Relaxed crystal structures

Ba2SrMoO6 (R-3), relaxed in r2SCAN:
{"group": "R-3", "cell": {"a": 6.12, "c": 14.588}, "sites": [["Mo", "3a", 0, 0, 0], ["Sr", "3b", 0, 0, 0.5], ["Ba", "6c", 0, 0, 0.2473], ["O", "18f", 0.2056, 0.2886, 0.076]]}

Tl2SrMoO5 (I4mm), relaxed in r2SCAN:
{"group": "I4mm", "cell": {"a": 5.995, "c": 8.951}, "sites": [["Mo", "2a", 0, 0, 0], ["Sr", "2a", 0, 0, 0.48], ["Tl", "4b", 0, 0.5, 0.2693], ["O", "2a", 0, 0, 0.1978], ["O", "8c", 0.2132, 0.2132, 0.9395]]}
